Relaxed point defects in MgAs4 (P41212)

Each is one defect in a periodic cell, named by the atoms that it adds and removes. Nearby atoms may have rearranged, and its site needn't be the most stable one. Unless it was free, the lattice is the bulk crystal's, which may come from another functional.

One interstitial H atom (As64HMg16, charge +1), loosely relaxed in r2SCAN+rVV10:
81
Lattice="10.8143 0 0 0 10.8143 0 0 0 15.8234" pbc="T T T"
Mg 1.689 1.573 0.037
Mg 7.061 1.638 0.015
Mg 7.041 7.048 0.009
Mg 1.651 7.366 0.208
As 3.651 5.059 0.741
As 9.093 5.058 0.724
As 3.72 10.48 0.775
As 9.07 10.455 0.761
As 0.135 0.521 2.002
As 5.585 0.567 2.005
As 2.593 3.251 1.976
As 8.021 3.274 1.978
As 5.535 5.943 1.978
As 0.157 5.957 1.962
As 7.998 8.655 1.985
As 2.66 8.783 2.126
As 9.887 2.349 3.219
As 4.466 2.356 3.226
As 9.876 7.748 3.216
As 4.516 7.74 3.266
Mg 1.084 4.342 3.96
Mg 6.471 4.349 3.966
Mg 1.045 9.781 4.033
Mg 6.501 9.762 3.98
As 3.069 0.96 4.717
As 8.472 0.972 4.705
As 8.484 6.345 4.702
As 3.069 6.358 4.712
As 7.559 2.837 5.945
As 4.866 5.273 5.943
As 10.289 5.269 5.935
As 7.577 8.219 5.938
As 4.873 10.687 5.937
As 2.162 2.832 5.951
As 2.153 8.221 5.961
As 10.252 10.711 5.956
As 5.77 1.746 7.176
As 0.37 1.755 7.189
As 0.361 7.139 7.19
As 5.774 7.149 7.166
Mg 3.781 3.747 7.919
Mg 9.18 3.765 7.923
Mg 3.79 9.141 7.908
Mg 9.174 9.167 7.905
As 1.768 0.304 8.624
As 7.177 0.343 8.649
As 7.163 5.739 8.645
As 1.762 5.736 8.675
As 2.868 2.078 9.862
As 8.256 2.133 9.887
As 5.298 4.847 9.901
As 10.712 4.845 9.939
As 2.851 7.529 9.9
As 8.219 7.557 9.854
As 5.304 10.25 9.885
As 10.711 10.238 9.882
As 0.974 2.96 11.071
As 6.387 3.05 11.126
As 0.978 8.451 11.122
As 6.367 8.45 11.125
Mg 9.734 6.568 11.804
Mg 4.393 1.01 11.869
Mg 9.753 1.009 11.855
Mg 4.377 6.471 11.878
As 2.436 4.287 12.526
As 7.772 4.461 12.612
As 2.362 9.836 12.625
As 7.769 9.825 12.618
As 0.502 5.246 13.685
As 0.559 0.118 13.844
As 8.646 2.548 13.83
As 5.959 5.52 13.85
As 5.972 0.075 13.865
As 3.314 2.501 13.871
As 3.221 7.956 13.892
As 8.687 7.955 13.861
H 1.419 5.703 14.83
As 10.431 3.51 15.142
As 5.072 3.653 15.099
As 5.052 9.027 15.107
As 10.459 9.074 15.082

One interstitial H atom (As64HMg16, charge -1), loosely relaxed in r2SCAN+rVV10:
81
Lattice="10.8143 0 0 0 10.8143 0 0 0 15.8234" pbc="T T T"
Mg 1.667 7.045 0.004
H 0.985 4.111 0.602
As 3.653 5.059 0.749
As 9.104 5.053 0.713
As 3.687 10.46 0.726
As 9.047 10.477 0.728
As 0.119 0.56 1.957
As 5.556 0.561 1.983
As 2.588 3.245 1.966
As 7.997 3.293 1.969
As 0.143 5.986 1.985
As 5.546 5.951 1.976
As 2.59 8.69 1.965
As 7.979 8.682 1.968
As 4.507 2.366 3.236
As 9.868 2.367 3.199
As 4.465 7.768 3.195
As 9.855 7.787 3.215
Mg 1.064 4.36 3.934
Mg 1.046 9.772 3.94
Mg 6.462 9.763 3.946
Mg 6.472 4.357 3.96
As 3.076 0.977 4.689
As 8.472 0.972 4.692
As 3.066 6.379 4.686
As 8.467 6.385 4.7
As 2.144 2.84 5.931
As 7.551 2.835 5.939
As 4.861 5.305 5.929
As 10.269 5.294 5.926
As 2.135 8.244 5.927
As 7.552 8.254 5.935
As 4.856 10.694 5.934
As 10.27 10.705 5.929
As 0.35 1.766 7.169
As 5.753 1.755 7.171
As 0.342 7.17 7.17
As 5.753 7.185 7.169
Mg 3.756 3.772 7.899
Mg 9.169 3.768 7.907
Mg 3.753 9.178 7.911
Mg 9.168 9.185 7.921
As 1.747 5.766 8.644
As 7.154 5.771 8.628
As 1.743 0.356 8.652
As 7.159 0.359 8.65
As 5.26 4.89 9.843
As 2.83 2.145 9.885
As 8.213 2.165 9.877
As 10.692 4.861 9.889
As 8.241 7.541 9.89
As 2.809 7.565 9.883
As 5.288 10.264 9.89
As 10.676 10.296 9.904
As 0.962 3.064 11.129
As 6.332 3.099 11.093
As 0.937 8.476 11.124
As 6.369 8.461 11.123
Mg 4.385 1.073 11.868
Mg 9.696 1.095 11.896
Mg 9.732 6.408 11.897
Mg 4.349 6.472 11.853
As 7.743 4.423 12.619
As 2.371 4.462 12.605
As 2.345 9.868 12.606
As 7.768 9.858 12.615
As 0.54 0.137 13.839
As 3.286 2.591 13.845
As 8.582 2.556 13.833
As 5.944 5.544 13.831
As 3.255 7.99 13.84
As 8.685 7.98 13.849
As 5.98 0.131 13.857
As 0.585 5.536 13.862
As 5.068 3.675 15.09
As 5.067 9.046 15.062
As 10.471 9.072 15.086
As 10.672 3.661 15.222
Mg 1.739 1.555 15.82
Mg 7.052 1.679 15.818
Mg 7.058 7.043 15.814

One interstitial H atom (As64HMg16, atomic moments summing to 0.4 μB), relaxed in r2SCAN+rVV10:
81
Lattice="10.8143 0 0 0 10.8143 0 0 0 15.8234" pbc="T T T"
Mg 1.682 1.565 0.035
Mg 7.049 1.631 0.014
Mg 7.035 7.035 0.008
Mg 1.643 7.353 0.21
As 3.642 5.053 0.735
As 9.087 5.051 0.72
As 9.062 10.449 0.754
As 3.711 10.475 0.771
As 0.133 0.515 2.004
As 5.583 0.563 2.01
As 2.573 3.241 1.97
As 7.999 3.263 1.973
As 5.535 5.934 1.981
As 0.156 5.952 1.967
As 7.98 8.644 1.977
As 2.643 8.774 2.121
As 4.465 2.362 3.219
As 9.885 2.353 3.21
As 9.874 7.754 3.208
As 4.517 7.742 3.256
Mg 1.083 4.338 3.955
Mg 6.471 4.343 3.963
Mg 1.044 9.779 4.029
Mg 6.497 9.755 3.976
As 3.073 0.961 4.713
As 8.477 0.972 4.7
As 8.487 6.347 4.697
As 3.075 6.357 4.705
As 2.173 2.838 5.949
As 7.571 2.841 5.944
As 4.875 5.282 5.942
As 10.297 5.279 5.933
As 7.588 8.224 5.936
As 4.881 10.696 5.937
As 2.165 8.225 5.956
As 10.262 10.72 5.956
As 0.38 1.765 7.19
As 5.78 1.756 7.179
As 0.372 7.149 7.19
As 5.783 7.159 7.169
Mg 3.792 3.755 7.922
Mg 9.19 3.774 7.925
Mg 3.798 9.151 7.91
Mg 9.187 9.174 7.908
As 1.779 0.315 8.625
As 7.187 0.353 8.649
As 7.173 5.749 8.646
As 1.774 5.746 8.673
As 2.873 2.09 9.865
As 8.26 2.143 9.892
As 5.308 4.854 9.906
As 10.722 4.854 9.938
As 2.855 7.539 9.904
As 8.224 7.568 9.859
As 10.722 10.247 9.887
As 5.313 10.26 9.888
As 0.976 2.967 11.08
As 6.387 3.052 11.138
As 0.976 8.451 11.131
As 6.366 8.455 11.133
Mg 9.729 6.567 11.806
Mg 4.383 1.008 11.874
Mg 9.75 1.008 11.862
Mg 4.373 6.469 11.884
As 2.448 4.297 12.529
As 7.781 4.457 12.623
As 2.367 9.834 12.633
As 7.773 9.828 12.627
As 0.49 5.241 13.661
As 0.556 0.117 13.84
As 8.638 2.522 13.841
As 5.958 5.517 13.845
As 5.96 0.073 13.861
As 3.3 2.484 13.874
As 3.211 7.933 13.898
As 8.675 7.936 13.865
H 1.384 5.716 14.812
As 10.426 3.499 15.146
As 5.064 3.64 15.101
As 5.046 9.014 15.111
As 10.455 9.062 15.084
